Relaxed crystal structures

Hf3N4 (Pnma), relaxed in r2SCAN:
{"group": "Pnma", "cell": {"a": 9.462, "b": 3.129, "c": 11.086}, "sites": [["Hf", "4c", 0.4159, 0.25, 0.1092], ["Hf", "4c", 0.4249, 0.25, 0.6153], ["Hf", "4c", 0.746, 0.25, 0.6518], ["N", "4c", 0.2076, 0.25, 0.1978], ["N", "4c", 0.1396, 0.25, 0.4647], ["N", "4c", 0.5384, 0.25, 0.7796], ["N", "4c", 0.4137, 0.25, 0.4201]]}

Hf3N4 (Pnma), relaxed in r2SCAN:
{"group": "Pnma", "cell": {"a": 10.33, "b": 3.102, "c": 10.366}, "sites": [["Hf", "4c", 0.1059, 0.25, 0.587], ["Hf", "4c", 0.1404, 0.25, 0.2121], ["Hf", "4c", 0.3659, 0.25, 0.4202], ["N", "4c", 0.9775, 0.25, 0.8849], ["N", "4c", 0.2225, 0.25, 0.7711], ["N", "4c", 0.2463, 0.25, 0.0294], ["N", "4c", 0.0264, 0.25, 0.3849]]}

Hf3N4 (Fd-3m), relaxed in r2SCAN:
{"group": "Fd-3m", "origin": 2, "cell": {"a": 9.042}, "sites": [["Hf", "8a", 0.125, 0.125, 0.125], ["Hf", "16d", 0.5, 0.5, 0.5], ["N", "32e", 0.2577, 0.2577, 0.2577]]}

Hf2ON2 (Pnma), relaxed in r2SCAN:
{"group": "Pbnm", "cell": {"a": 8.402, "b": 8.464, "c": 3.087}, "sites": [["Hf", "4c", 0.3216, 0.9957, 0.25], ["Hf", "4c", 0.5013, 0.3186, 0.25], ["N", "4c", 0.8665, 0.0477, 0.25], ["N", "4c", 0.5556, 0.876, 0.25], ["O", "4c", 0.1887, 0.2243, 0.25]]}

HfN2 (I4/mcm), relaxed in r2SCAN:
{"group": "I4/mcm", "cell": {"a": 4.543, "c": 5.662}, "sites": [["Hf", "4a", 0, 0, 0.25], ["N", "8h", 0.114, 0.614, 0]]}

Hf3N4 (P2/c), relaxed in r2SCAN:
{"group": "P2/c", "cell": {"a": 5.524, "b": 6.4, "c": 5.559, "beta": 110.24}, "sites": [["Hf", "2e", 0, 0.6433, 0.25], ["Hf", "2f", 0.5, 0.3717, 0.25], ["Hf", "2f", 0.5, 0.8897, 0.25], ["N", "4g", 0.2858, 0.1415, -0.0048], ["N", "4g", 0.2525, 0.6095, 0.0149]]}

Hf2ON2 (C2/c), relaxed in r2SCAN:
{"group": "C2/c", "cell": {"a": 9.545, "b": 5.402, "c": 5.736, "beta": 122.32}, "sites": [["Hf", "8f", 0.1118, 0.7384, 0.0722], ["O", "4e", 0, 0.9434, 0.25], ["N", "8f", 0.1497, 0.6087, 0.7481]]}

Hf3N4 (Cmcm), relaxed in r2SCAN:
{"group": "Cmcm", "cell": {"a": 3.088, "b": 10.328, "c": 10.423}, "sites": [["Hf", "4c", 0, 0.3835, 0.25], ["Hf", "8f", 0, 0.1312, 0.0737], ["N", "4c", 0, 0.0258, 0.25], ["N", "8f", 0, 0.2291, 0.6214], ["N", "4b", 0, 0.5, 0]]}
